Relaxed structures: P-3m1 Ni2In3(10-10) on P63mc GaN(10-10)

3 cells of Ni2In3(10-10) on 4 of GaN(10-10), with [0001] along [0001]; the film is strained by −1.5% and −3.1% in the plane and +2.2% along its normal. The learned potential PET-MAD placed the film on the substrate, for up to three pairs of terminations. DFT then relaxed up to 6 Å on each side of the interface, with the rest of the substrate held and the rest of the film rigid, and the same atoms of each slab alone.

The interface (56 Ga, 36 In, 56 N and 24 Ni atoms), relaxed in r2SCAN+rVV10:
172
Lattice="0 5.1828 0 -12.7295 0 0 0 0 48" pbc="T T F"
N -9.547 3.224 7.137
N -6.364 3.224 7.137
N -3.182 3.224 7.137
N 0 3.224 7.137
Ga -9.548 5.015 7.401
Ga -6.366 5.015 7.401
Ga -3.183 5.015 7.401
Ga -0.001 5.015 7.401
Ga -11.137 2.605 7.941
Ga -7.954 2.605 7.941
Ga -4.772 2.605 7.941
Ga -1.59 2.605 7.941
N -11.139 0.658 8.015
N -7.957 0.658 8.015
N -4.774 0.658 8.015
N -1.592 0.658 8.015
N -11.137 3.223 9.862
N -7.955 3.223 9.862
N -4.773 3.223 9.862
N -1.59 3.223 9.862
Ga -11.139 5.163 9.915
Ga -7.957 5.163 9.915
Ga -4.774 5.163 9.915
Ga -1.592 5.163 9.915
N -9.549 0.646 10.779
N -6.367 0.646 10.779
N -3.184 0.646 10.779
N -0.002 0.646 10.779
Ga -9.546 2.606 10.769
Ga -6.364 2.606 10.769
Ga -3.181 2.606 10.769
Ga 0.001 2.606 10.769
Ga -9.547 0 12.618
Ga -6.365 0 12.618
Ga -3.182 0 12.618
Ga 0 0 12.618
N -9.547 3.23 12.618
N -6.365 3.23 12.618
N -3.182 3.23 12.618
N 0 3.23 12.618
N -11.138 0.639 13.537
N -7.956 0.639 13.537
N -4.774 0.639 13.537
N -1.591 0.639 13.537
Ga -11.138 2.591 13.537
Ga -7.956 2.591 13.537
Ga -4.774 2.591 13.537
Ga -1.591 2.591 13.537
Ga -11.138 0 15.374
Ga -7.956 0 15.374
Ga -4.774 0 15.374
Ga -1.591 0 15.374
N -11.138 3.23 15.374
N -7.956 3.23 15.374
N -4.774 3.23 15.374
N -1.591 3.23 15.374
N -9.547 0.639 16.293
N -6.365 0.639 16.293
N -3.182 0.639 16.293
N 0 0.639 16.293
Ga -9.547 2.591 16.293
Ga -6.365 2.591 16.293
Ga -3.182 2.591 16.293
Ga 0 2.591 16.293
Ga -9.547 0 18.13
Ga -6.365 0 18.13
Ga -3.182 0 18.13
Ga 0 0 18.13
N -9.547 3.23 18.13
N -6.365 3.23 18.13
N -3.182 3.23 18.13
N 0 3.23 18.13
N -11.138 0.639 19.049
N -7.956 0.639 19.049
N -4.774 0.639 19.049
N -1.591 0.639 19.049
Ga -11.138 2.591 19.049
Ga -7.956 2.591 19.049
Ga -4.774 2.591 19.049
Ga -1.591 2.591 19.049
Ga -7.956 0.004 20.899
Ga -4.774 0.004 20.899
N -11.131 3.23 20.882
N -7.96 3.229 20.906
N -4.77 3.229 20.906
N -1.599 3.23 20.882
Ga -11.119 5.175 20.856
Ga -1.611 5.175 20.856
N 0 0.645 21.681
N -9.559 0.636 21.799
N -6.365 0.643 21.814
N -3.171 0.636 21.799
Ga -9.557 2.584 21.824
Ga -6.365 2.593 21.827
Ga -3.172 2.584 21.824
Ga 0 2.578 21.768
Ga 0 5.178 23.466
N 0 3.242 23.599
Ga -9.623 0.006 23.651
Ga -6.365 0.019 23.672
Ga -3.107 0.007 23.651
N -9.596 3.24 23.681
N -3.134 3.24 23.682
N -6.365 3.252 23.69
N -11.237 0.635 24.493
N -1.493 0.636 24.492
N -7.999 0.673 24.47
N -4.732 0.673 24.47
Ga -11.185 2.552 24.6
Ga -7.976 2.615 24.586
Ga -4.753 2.615 24.586
Ga -1.544 2.553 24.599
In -0.003 0.243 26.271
In -8.389 0.166 26.551
In -4.346 0.165 26.552
Ni -0.002 2.778 26.733
Ni -8.574 2.725 26.91
Ni -4.163 2.724 26.911
Ni -2.142 1.348 27.791
Ni -10.595 1.351 27.787
In -6.368 3.7 27.796
In -10.67 3.909 27.77
In -2.065 3.906 27.769
Ni -6.367 1.171 28.016
In -0.003 1.912 29.188
In -8.515 1.902 29.284
In -4.222 1.902 29.285
In -10.63 0.075 30.446
In -2.106 0.074 30.445
In -6.368 0.04 30.456
Ni -6.368 2.634 30.512
Ni -10.632 2.666 30.51
Ni -2.104 2.665 30.51
Ni -8.49 1.181 31.749
Ni -4.246 1.181 31.749
Ni -0.003 1.181 31.749
In -8.49 3.754 31.803
In -4.247 3.754 31.803
In -0.003 3.754 31.803
In -10.611 1.915 33.064
In -6.368 1.915 33.064
In -2.125 1.915 33.064
In -8.49 0.076 34.325
In -4.247 0.076 34.325
In -0.003 0.076 34.325
Ni -8.49 2.648 34.38
Ni -4.247 2.648 34.38
Ni -0.003 2.648 34.38
Ni -10.61 1.166 35.597
Ni -6.366 1.166 35.597
Ni -2.123 1.166 35.597
In -10.612 3.738 35.65
In -6.369 3.738 35.65
In -2.126 3.738 35.65
In -8.489 1.947 36.937
In -4.246 1.947 36.937
In -0.003 1.947 36.937
In -10.612 0.044 38.129
In -6.369 0.044 38.129
In -2.126 0.044 38.129
Ni -10.611 2.636 38.26
Ni -6.368 2.636 38.26
Ni -2.125 2.636 38.26
Ni -8.489 1.189 39.478
Ni -4.246 1.189 39.478
Ni -0.003 1.189 39.478
In -8.493 3.768 39.672
In -4.25 3.768 39.672
In -0.007 3.768 39.672
In -10.61 1.554 40.836
In -6.366 1.554 40.836
In -2.123 1.554 40.836

The strained slab of P-3m1 Ni2In3(10-10) alone (36 In and 24 Ni atoms), relaxed in r2SCAN+rVV10:
60
Lattice="0 5.1828 0 -12.7295 0 0 0 0 28" pbc="T T F"
In -8.487 0.205 6.847
In -4.25 0.205 6.847
In -0.004 0.204 6.85
Ni -8.484 2.724 7.18
Ni -4.252 2.724 7.18
Ni -0.003 2.723 7.179
Ni -10.612 1.246 8.136
Ni -2.126 1.247 8.137
Ni -6.369 1.25 8.136
In -10.609 3.793 8.123
In -6.368 3.797 8.138
In -2.127 3.793 8.124
In -8.491 1.911 9.572
In -4.246 1.911 9.572
In -0.004 1.914 9.572
In -10.613 0.054 10.738
In -6.369 0.058 10.745
In -2.125 0.054 10.738
Ni -10.612 2.64 10.864
Ni -6.369 2.643 10.862
Ni -2.126 2.64 10.864
Ni -8.49 1.17 12.07
Ni -4.247 1.17 12.07
Ni -0.004 1.17 12.07
In -8.491 3.743 12.124
In -4.247 3.743 12.124
In -0.004 3.743 12.124
In -10.612 1.903 13.386
In -6.369 1.903 13.386
In -2.126 1.903 13.386
In -8.491 0.065 14.646
In -4.247 0.065 14.646
In -0.004 0.065 14.646
Ni -8.491 2.637 14.701
Ni -4.247 2.637 14.701
Ni -0.004 2.637 14.701
Ni -10.61 1.155 15.918
Ni -6.367 1.155 15.918
Ni -2.124 1.155 15.918
In -10.613 3.727 15.972
In -6.37 3.727 15.972
In -2.127 3.727 15.972
In -8.49 1.936 17.258
In -4.247 1.936 17.258
In -0.004 1.936 17.258
In -10.613 0.033 18.45
In -6.37 0.033 18.45
In -2.127 0.033 18.45
Ni -10.612 2.625 18.581
Ni -6.369 2.625 18.581
Ni -2.125 2.625 18.581
Ni -8.49 1.177 19.799
Ni -4.246 1.177 19.799
Ni -0.003 1.177 19.799
In -8.494 3.757 19.993
In -4.251 3.757 19.993
In -0.007 3.757 19.993
In -10.61 1.543 21.157
In -6.367 1.543 21.157
In -2.124 1.543 21.157

The interface (56 Ga, 36 In, 56 N and 24 Ni atoms), relaxed in r2SCAN+rVV10:
172
Lattice="0 5.1828 0 -12.7295 0 0 0 0 48" pbc="T T F"
N -9.547 3.224 7.228
N -6.364 3.224 7.228
N -3.182 3.224 7.228
N 0 3.224 7.228
Ga -9.548 5.015 7.492
Ga -6.366 5.015 7.492
Ga -3.183 5.015 7.492
Ga -0.001 5.015 7.492
Ga -11.137 2.605 8.032
Ga -7.954 2.605 8.032
Ga -4.772 2.605 8.032
Ga -1.59 2.605 8.032
N -11.139 0.658 8.106
N -7.957 0.658 8.106
N -4.774 0.658 8.106
N -1.592 0.658 8.106
N -11.137 3.223 9.953
N -7.955 3.223 9.953
N -4.773 3.223 9.953
N -1.59 3.223 9.953
Ga -11.139 5.163 10.007
Ga -7.957 5.163 10.007
Ga -4.774 5.163 10.007
Ga -1.592 5.163 10.007
N -9.549 0.646 10.87
N -6.367 0.646 10.87
N -3.184 0.646 10.87
N -0.002 0.646 10.87
Ga -9.546 2.606 10.86
Ga -6.364 2.606 10.86
Ga -3.181 2.606 10.86
Ga 0.001 2.606 10.86
Ga -9.547 0 12.709
Ga -6.365 0 12.709
Ga -3.182 0 12.709
Ga 0 0 12.709
N -9.547 3.23 12.709
N -6.365 3.23 12.709
N -3.182 3.23 12.709
N 0 3.23 12.709
N -11.138 0.639 13.627
N -7.956 0.639 13.627
N -4.774 0.639 13.627
N -1.591 0.639 13.627
Ga -11.138 2.591 13.627
Ga -7.956 2.591 13.627
Ga -4.774 2.591 13.627
Ga -1.591 2.591 13.627
Ga -11.138 0 15.465
Ga -7.956 0 15.465
Ga -4.774 0 15.465
Ga -1.591 0 15.465
N -11.138 3.23 15.465
N -7.956 3.23 15.465
N -4.774 3.23 15.465
N -1.591 3.23 15.465
N -9.547 0.639 16.384
N -6.365 0.639 16.384
N -3.182 0.639 16.384
N 0 0.639 16.384
Ga -9.547 2.591 16.384
Ga -6.365 2.591 16.384
Ga -3.182 2.591 16.384
Ga 0 2.591 16.384
Ga -9.547 0 18.221
Ga -6.365 0 18.221
Ga -3.182 0 18.221
Ga 0 0 18.221
N -9.547 3.23 18.221
N -6.365 3.23 18.221
N -3.182 3.23 18.221
N 0 3.23 18.221
N -11.138 0.639 19.14
N -7.956 0.639 19.14
N -4.774 0.639 19.14
N -1.591 0.639 19.14
Ga -11.138 2.591 19.14
Ga -7.956 2.591 19.14
Ga -4.774 2.591 19.14
Ga -1.591 2.591 19.14
Ga -11.122 5.176 20.949
Ga -1.609 5.176 20.949
Ga -7.958 0.003 20.987
Ga -4.772 0.003 20.987
N -11.134 3.228 20.986
N -7.961 3.231 20.98
N -4.769 3.231 20.98
N -1.596 3.228 20.986
N 0 0.645 21.788
N -9.56 0.636 21.899
N -6.365 0.643 21.906
N -3.17 0.636 21.9
Ga -9.545 2.586 21.909
Ga -6.365 2.593 21.884
Ga -3.185 2.586 21.908
Ga 0 2.582 21.893
Ga 0 5.173 23.57
Ga -9.629 0.006 23.747
Ga -3.103 0.006 23.748
N -6.365 3.251 23.716
Ga -6.366 0.016 23.756
N -9.548 3.235 23.765
N -3.183 3.236 23.765
N -0.001 3.231 23.754
N -11.248 0.63 24.618
N -1.483 0.63 24.617
N -8.006 0.671 24.597
N -4.726 0.672 24.598
Ga -11.132 2.559 24.696
Ga -7.933 2.607 24.686
Ga -4.797 2.607 24.685
Ga -1.599 2.559 24.695
In -0.005 0.181 26.377
In -8.358 5.091 26.581
In -4.383 5.085 26.581
In -6.374 2.966 27.302
In -10.651 3.127 27.433
In -2.089 3.126 27.432
Ni -10.586 0.532 27.924
Ni -2.156 0.531 27.925
Ni -6.37 0.486 28.101
Ni -0.007 4.358 28.816
Ni -8.514 4.288 29.017
Ni -4.23 4.288 29.019
In -8.518 1.71 29.102
In -4.224 1.71 29.099
In -0.006 1.747 29.117
In -10.658 4.888 30.332
In -2.085 4.888 30.332
In -6.372 4.816 30.401
Ni -8.508 0.485 31.616
Ni -4.235 0.485 31.616
Ni -0.007 0.513 31.647
In -8.514 3.097 31.633
In -4.23 3.096 31.631
In -0.007 3.119 31.654
In -10.615 1.585 32.938
In -6.372 1.585 32.938
In -2.129 1.585 32.938
Ni -10.615 4.195 32.884
Ni -6.372 4.195 32.884
Ni -2.129 4.195 32.884
In -8.493 4.928 34.2
In -4.25 4.928 34.2
In -0.007 4.928 34.2
Ni -10.615 0.479 35.515
Ni -6.372 0.479 35.515
Ni -2.129 0.479 35.515
In -10.615 3.09 35.46
In -6.372 3.09 35.46
In -2.129 3.09 35.46
Ni -8.492 4.173 36.722
Ni -4.248 4.173 36.722
Ni -0.005 4.173 36.722
In -8.494 1.582 36.846
In -4.251 1.582 36.846
In -0.008 1.582 36.846
In -10.615 4.931 38.023
In -6.372 4.931 38.023
In -2.128 4.931 38.023
Ni -8.495 0.427 39.426
Ni -4.252 0.427 39.426
Ni -0.009 0.427 39.426
In -8.494 3.051 39.429
In -4.251 3.051 39.429
In -0.008 3.051 39.429
Ni -10.613 4.103 40.399
Ni -6.37 4.103 40.399
Ni -2.127 4.103 40.399
In -10.616 1.45 40.735
In -6.373 1.45 40.735
In -2.13 1.45 40.735

The strained slab of P-3m1 Ni2In3(10-10) alone (36 In and 24 Ni atoms), relaxed in r2SCAN+rVV10:
60
Lattice="0 5.1828 0 -12.7295 0 0 0 0 28" pbc="T T F"
In -8.496 0.144 6.852
In -4.253 0.143 6.852
In -0.01 0.145 6.852
In -10.619 3.054 8.054
In -6.375 3.054 8.054
In -2.132 3.054 8.054
Ni -10.618 0.449 8.21
Ni -6.375 0.449 8.21
Ni -2.132 0.449 8.21
Ni -8.496 4.202 9.407
Ni -4.253 4.202 9.407
Ni -0.01 4.202 9.407
In -8.497 1.606 9.575
In -4.253 1.606 9.575
In -0.01 1.606 9.575
In -10.618 4.902 10.745
In -6.375 4.902 10.745
In -2.132 4.902 10.745
In -8.496 3.097 12.032
In -4.253 3.097 12.032
In -0.01 3.097 12.033
Ni -8.496 0.475 12.09
Ni -4.253 0.475 12.09
Ni -0.01 0.475 12.09
Ni -10.618 4.189 13.304
Ni -6.375 4.189 13.304
Ni -2.132 4.189 13.304
In -10.618 1.579 13.358
In -6.375 1.579 13.358
In -2.132 1.579 13.358
In -8.496 4.923 14.62
In -4.253 4.923 14.62
In -0.01 4.923 14.62
Ni -10.618 0.474 15.935
Ni -6.375 0.474 15.935
Ni -2.132 0.474 15.935
In -10.618 3.084 15.88
In -6.375 3.084 15.88
In -2.132 3.084 15.88
Ni -8.495 4.167 17.142
Ni -4.251 4.167 17.142
Ni -0.008 4.167 17.142
In -8.497 1.577 17.266
In -4.254 1.577 17.266
In -0.011 1.577 17.266
In -10.618 4.926 18.443
In -6.375 4.926 18.443
In -2.131 4.926 18.443
Ni -8.498 0.421 19.846
Ni -4.255 0.421 19.846
Ni -0.012 0.421 19.846
In -8.497 3.046 19.849
In -4.254 3.046 19.849
In -0.011 3.046 19.849
Ni -10.616 4.097 20.819
Ni -6.373 4.097 20.819
Ni -2.13 4.097 20.819
In -10.619 1.445 21.155
In -6.376 1.445 21.155
In -2.133 1.445 21.155
